Relaxed surfaces of CeGeAsO6 (P312)

Miller indices refer to the conventional cell with roughly a = 4.9 Å, c = 5.2 Å. A slab's termination, or an adsorbate's site, needn't be the most stable one. Unless it was free, the lattice is the bulk crystal's, which may come from another functional.

A (11-20) slab (5 As, 5 Ce, 5 Ge and 30 O atoms, net moment 1 μB), relaxed in r2SCAN:
45
Lattice="5.1856 0 0 0 8.534 0 0 0 29.1614" pbc="T T F"
O 4.356 6.93 8.309
O 1.686 6.126 8.743
O 1.38 1.116 8.979
Ge 3.272 6.042 9.36
As 2.288 2.526 9.514
Ce 0.554 7.806 9.604
O 4.039 4.705 10.19
O 3.506 1.712 10.545
O 3.405 7.336 10.66
O 1.423 2.85 11.143
O 1.241 6.185 11.442
O 1.402 0.164 11.711
Ce 5.158 4.43 12.011
Ge 2.561 1.592 12.124
As 2.464 7.29 12.203
O 3.554 0.137 12.859
O 3.525 6.007 12.943
O 3.596 2.892 13.035
O 1.522 1.839 13.724
O 1.508 7.149 13.79
O 1.522 4.415 13.98
Ce 0 0.218 14.581
As 2.593 3.049 14.581
Ge 2.593 5.839 14.581
O 3.664 4.415 15.181
O 3.664 1.839 15.437
O 3.677 7.149 15.371
O 1.589 2.892 16.126
O 1.661 6.007 16.218
O 1.632 0.137 16.303
Ge 2.625 1.592 17.037
As 2.722 7.29 16.959
Ce 0.028 4.43 17.15
O 3.784 0.164 17.45
O 3.944 6.185 17.719
O 3.763 2.85 18.019
O 1.781 7.336 18.501
O 1.68 1.712 18.617
O 1.147 4.705 18.972
As 2.898 2.526 19.647
Ce 4.632 7.806 19.558
Ge 1.913 6.042 19.802
O 3.806 1.116 20.182
O 3.5 6.126 20.418
O 0.83 6.93 20.852

A (2-1-11) slab (10 As, 10 Ce, 10 Ge and 60 O atoms, net moment 2 μB), relaxed in r2SCAN:
90
Lattice="8.534 0 0 0 11.4821 0 0 0 26.7061" pbc="T T F"
Ge 5.612 9.029 7.937
As 7.168 3.314 8.002
O 6.984 4.939 8.788
O 2.76 10.958 8.81
O 1.527 5.141 8.884
O 5.836 10.692 8.876
O 8.36 2.565 9.008
O 5.734 2.795 9.018
O 4.181 5.102 9.093
O 4.446 8.224 9.139
O 7.121 8.566 9.089
O 0 10.871 9.109
Ce 4.02 1.04 9.157
O 2.771 2.762 9.233
Ce 0.265 6.83 9.177
O 1.512 8.445 9.232
As 2.779 4.412 9.925
Ge 1.495 10.162 9.892
Ge 5.605 4.447 10.04
As 7.179 10.177 10.03
O 1.657 0.327 11.025
O 6.955 0.284 10.989
Ce 0.055 2.043 11.036
O 2.645 6.044 10.988
O 5.879 6.047 11.024
Ce 4.219 7.808 11.038
O 4.232 3.748 11.142
O 8.506 9.5 11.142
O 4.248 0.422 11.295
O 1.597 3.864 11.292
O 6.946 3.876 11.344
O 8.492 6.157 11.292
O 5.9 9.573 11.32
O 2.708 9.651 11.322
Ge 1.436 5.461 12.274
As 7.087 5.45 12.259
As 2.827 11.205 12.272
Ge 5.708 11.188 12.259
O 2.701 1.362 13.142
O 6.961 7.089 13.137
O 5.864 1.383 13.201
O 1.591 7.138 13.2
O 8.49 4.816 13.283
Ce 8.517 8.915 13.348
O 4.227 10.559 13.283
O 8.494 1.525 13.423
Ce 4.25 3.169 13.358
O 4.223 7.268 13.423
O 5.858 4.946 13.506
O 1.597 10.701 13.505
O 2.694 4.995 13.569
O 6.968 10.722 13.564
Ge 1.441 0.896 14.448
As 7.094 0.879 14.434
As 2.82 6.634 14.447
Ge 5.703 6.623 14.432
O 8.515 0.18 15.411
O 6.975 2.433 15.384
O 1.633 2.511 15.386
O 4.225 5.927 15.414
O 2.679 8.208 15.362
O 5.864 8.22 15.414
O 4.239 2.584 15.564
O 8.499 8.336 15.564
O 2.688 0.317 15.717
O 5.924 0.275 15.681
Ce 8.486 4.276 15.668
O 1.612 6.037 15.682
O 6.912 6.04 15.718
Ce 4.322 10.041 15.67
As 2.912 1.907 16.676
Ge 1.338 7.637 16.666
Ge 5.762 1.922 16.814
As 7.046 7.672 16.781
O 5.779 3.639 17.474
Ce 4.532 5.254 17.529
O 7.038 9.322 17.473
Ce 8.287 11.044 17.549
O 4.267 1.213 17.597
O 2.854 3.518 17.617
O 0.179 3.86 17.567
O 8.448 6.981 17.614
O 1.467 9.289 17.688
O 4.093 9.518 17.698
O 1.569 1.392 17.83
O 5.794 6.943 17.822
O 7.027 1.126 17.896
O 2.717 7.145 17.918
As 2.901 8.77 18.704
Ge 1.345 3.055 18.769

A (10-11) slab (4 As, 4 Ce, 4 Ge and 24 O atoms, net moment 1.8 μB), relaxed in r2SCAN with the first 12 atoms held:
36
Lattice="4.9271 0 0 2.4636 6.7155 0 0 0 28.4865" pbc="T T F"
O 1.562 1.452 12.779
O 5.527 4.124 12.82
Ge 4.927 2.391 13.282
O 3.965 0.792 13.582
Ce 2.464 5.297 13.831
O 3.365 3.065 14.107
As 2.464 1.488 14.38
O 4.327 6.515 14.788
O 0.962 2.405 14.909
O 3.064 1.413 16.115
O 6.489 5.456 16.074
Ge 4.927 6.396 16.576
As 4.776 0.382 8.047
O 6.815 5.42 8.298
O 3.305 1.19 8.652
O 4.003 4.236 9.576
O 0.646 0.287 9.724
Ge 2.461 5.12 10.009
O 1.501 3.521 10.371
Ce 2.496 1.345 10.544
O 5.819 5.838 10.885
As 4.9 4.243 11.082
O 4.283 2.52 11.532
O 3.385 5.146 11.741
O 3.971 4.774 16.863
O 0.856 0.378 17.246
Ce 4.862 2.571 17.241
As 2.502 5.479 17.683
O 1.825 3.737 18.13
O 5.879 6.383 18.179
O 4.169 3.133 19.323
O 3.123 5.671 19.313
Ge 2.471 3.048 19.831
O 2.252 1.351 20.237
Ce 5.108 5.813 20.217
O 1.605 4.154 20.885
